Relaxed surfaces of Y2SbSe (R-3m)

Miller indices refer to the conventional cell with roughly a = 4.2 Å, c = 20.8 Å. A slab's termination, or an adsorbate's site, needn't be the most stable one. Unless it was free, the lattice is the bulk crystal's, which may come from another functional.

A (10-14) slab (5 Sb, 5 Se and 10 Y atoms), relaxed in r2SCAN:
20
Lattice="4.2432 0 0 0 8.4593 0 0 0 27.3582" pbc="T T F"
Sb 2.122 2.057 7.415
Se 2.122 6.32 7.634
Y 0 4.218 7.812
Y 0 8.391 7.918
Y 2.122 2.018 10.614
Y 2.122 6.4 10.617
Sb 0 4.203 10.733
Se 0 8.445 10.721
Y 0 0.046 13.616
Se 2.122 2.101 13.679
Y 0 4.157 13.743
Sb 2.122 6.331 13.679
Se 0 4.217 16.637
Sb 0 8.458 16.625
Y 2.122 2.185 16.744
Y 2.122 6.262 16.741
Y 0 4.27 19.44
Y 0 8.444 19.546
Se 2.122 6.342 19.725
Sb 2.122 2.146 19.944

A (20-25) slab (14 Sb, 14 Se and 28 Y atoms), relaxed in r2SCAN:
56
Lattice="8.4863 0 0 -2.1216 15.0905 0 0 0 27.0546" pbc="T T F"
Se 0.001 9.775 7.767
Sb 4.244 13.653 8.205
Y 2.051 11.545 8.395
Y 6.436 11.545 8.396
Sb 0.001 13.71 8.365
Y -0.035 0.625 9.063
Y 4.279 0.625 9.063
Se 2.115 2.685 9.293
Se 6.371 2.702 9.295
Sb 2.155 6.776 9.914
Sb 6.33 6.775 9.914
Y 0 4.647 9.994
Y 4.242 4.621 9.983
Y -0.002 8.827 10.458
Y 4.245 8.891 10.635
Se 2.088 10.927 11.129
Se 6.399 10.927 11.13
Y 4.242 12.942 11.39
Y 0 12.987 11.479
Sb 4.259 0.003 11.901
Sb 6.348 15.088 11.9
Y 2.114 2.15 12.233
Y 6.373 2.168 12.238
Se 4.239 4.142 12.727
Se 0.004 4.144 12.762
Y 2.119 6.174 13.047
Y 6.367 6.167 13.046
Sb -0.002 8.294 13.489
Sb 4.245 8.288 13.565
Y 2.124 10.407 14.008
Y 6.363 10.415 14.009
Se 0.004 12.44 14.328
Se 4.239 12.437 14.292
Y 2.129 14.431 14.822
Y 6.357 14.414 14.816
Sb 2.105 1.488 15.154
Sb 6.381 1.494 15.155
Y 4.243 3.595 15.575
Y 0.001 3.64 15.665
Se 2.155 5.655 15.926
Se 6.33 5.654 15.925
Y -0.002 7.691 16.419
Y 4.245 7.754 16.596
Sb 2.088 9.806 17.141
Sb 6.399 9.807 17.14
Y 4.243 11.935 17.06
Y 0.002 11.961 17.071
Se 2.128 13.897 17.761
Se 6.358 13.88 17.76
Y 2.085 0.867 17.992
Y 6.399 0.866 17.992
Sb 4.242 2.872 18.689
Y 2.193 5.037 18.659
Y 6.294 5.037 18.658
Sb 0 2.929 18.849
Se 4.242 6.806 19.287

A (20-25) slab (7 Sb, 7 Se and 14 Y atoms), relaxed in r2SCAN with the first 10 atoms held:
28
Lattice="4.2432 0 0 -2.1216 15.0905 0 0 0 26.6082" pbc="T T F"
Sb 0 8.291 11.402
Y 2.122 10.424 11.795
Se 0 12.436 12.241
Y 2.122 14.449 12.688
Sb 2.122 1.491 13.081
Y 0 3.624 13.474
Se 2.122 5.637 13.92
Y 0 7.65 14.367
Sb 2.122 9.782 14.76
Y 0 11.915 15.153
Sb 2.122 6.811 7.813
Y 0 4.686 7.987
Y 0 8.885 8.568
Se 2.122 10.97 8.838
Sb 0 0.004 9.482
Y 0 12.946 9.506
Y 2.122 2.103 10.123
Se 0 4.139 10.691
Y 2.121 6.144 10.984
Se 2.122 13.948 15.556
Y 2.121 0.964 16.141
Sb 0 3.06 16.63
Y 2.122 5.159 16.653
Se 0 7.1 17.314
Y 2.122 9.165 17.595
Sb 0 11.176 18.318
Y 2.122 13.399 18.337
Se 2.122 0.061 18.79

A (10-17) slab (14 Sb, 14 Se and 28 Y atoms), relaxed in r2SCAN:
56
Lattice="8.4863 0 0 -2.1216 11.0033 0 0 0 31.4209" pbc="T T F"
Se -0.004 6.222 7.674
Y 1.973 4.36 8.362
Y 6.51 4.357 8.363
Sb 4.239 2.331 8.507
Sb 0.001 2.185 8.629
Y 2.186 0.393 9.644
Y 6.296 0.401 9.637
Se 2.136 9.344 9.908
Se 6.347 9.383 9.924
Y -0.012 7.351 10.311
Y 4.251 7.439 10.572
Sb 2.134 5.304 11.137
Sb 6.35 5.294 11.14
Y 4.234 3.136 11.636
Y 0.007 3.166 11.687
Se 2.114 1.235 12.321
Se 6.37 1.23 12.308
Y 6.38 10.243 12.781
Y 2.108 10.261 12.764
Sb 0.004 8.13 13.346
Sb 4.241 8.164 13.43
Y 6.369 6.067 14.048
Y 2.118 6.064 14.056
Se 4.241 4.074 14.531
Se 0.003 4.076 14.554
Y 2.119 2.081 15.09
Y 6.367 2.081 15.06
Sb 4.245 -0.001 15.705
Sb 8.485 0.001 15.716
Y 0.003 8.923 16.331
Y 4.241 8.922 16.36
Se 2.119 6.928 16.867
Se 6.367 6.929 16.89
Y 0.004 4.94 17.365
Y 4.238 4.936 17.373
Sb 6.367 2.839 17.991
Sb 2.118 2.873 18.075
Y 4.228 0.76 18.64
Y 0.014 0.743 18.657
Se 0.007 9.768 19.1
Se 4.238 9.773 19.113
Y 2.115 7.837 19.734
Y 6.374 7.867 19.785
Sb -0.012 5.699 20.284
Sb 4.258 5.71 20.281
Y 6.357 3.565 20.849
Y 2.133 3.652 21.11
Se 4.26 1.621 21.497
Se -0.015 1.66 21.513
Y -0.065 10.61 21.777
Y 4.311 10.602 21.784
Sb 2.12 8.818 22.791
Sb 6.369 8.672 22.913
Y 0.149 6.643 23.059
Y 4.098 6.646 23.058
Se 2.126 4.781 23.747

A (10-17) slab (7 Sb, 7 Se and 14 Y atoms), relaxed in r2SCAN with the first 12 atoms held:
28
Lattice="4.2432 0 0 -2.1216 11.0033 0 0 0 30.8962" pbc="T T F"
Se 2.122 1.206 12.256
Y 2.122 10.216 12.781
Sb 0 8.14 13.407
Y 2.122 6.064 14.034
Se 0 4.07 14.559
Y 2.122 2.076 15.084
Sb 0 0 15.71
Y 0 8.927 16.337
Se 2.122 6.933 16.862
Y 0 4.94 17.387
Sb 2.122 2.864 18.013
Y 0 0.787 18.64
Se 0 6.331 7.753
Y 2.122 4.56 8.283
Sb 0 2.311 8.593
Y 2.122 0.422 9.561
Se 2.122 9.405 9.94
Y 0 7.364 10.35
Sb 2.122 5.29 11.147
Y 0 3.16 11.676
Se 0 9.794 19.098
Y 2.122 7.857 19.738
Sb 0 5.724 20.278
Y 2.122 3.611 20.937
Se 0 1.651 21.512
Y 0 10.624 21.767
Sb 2.122 8.728 22.826
Y 0 6.648 23.034
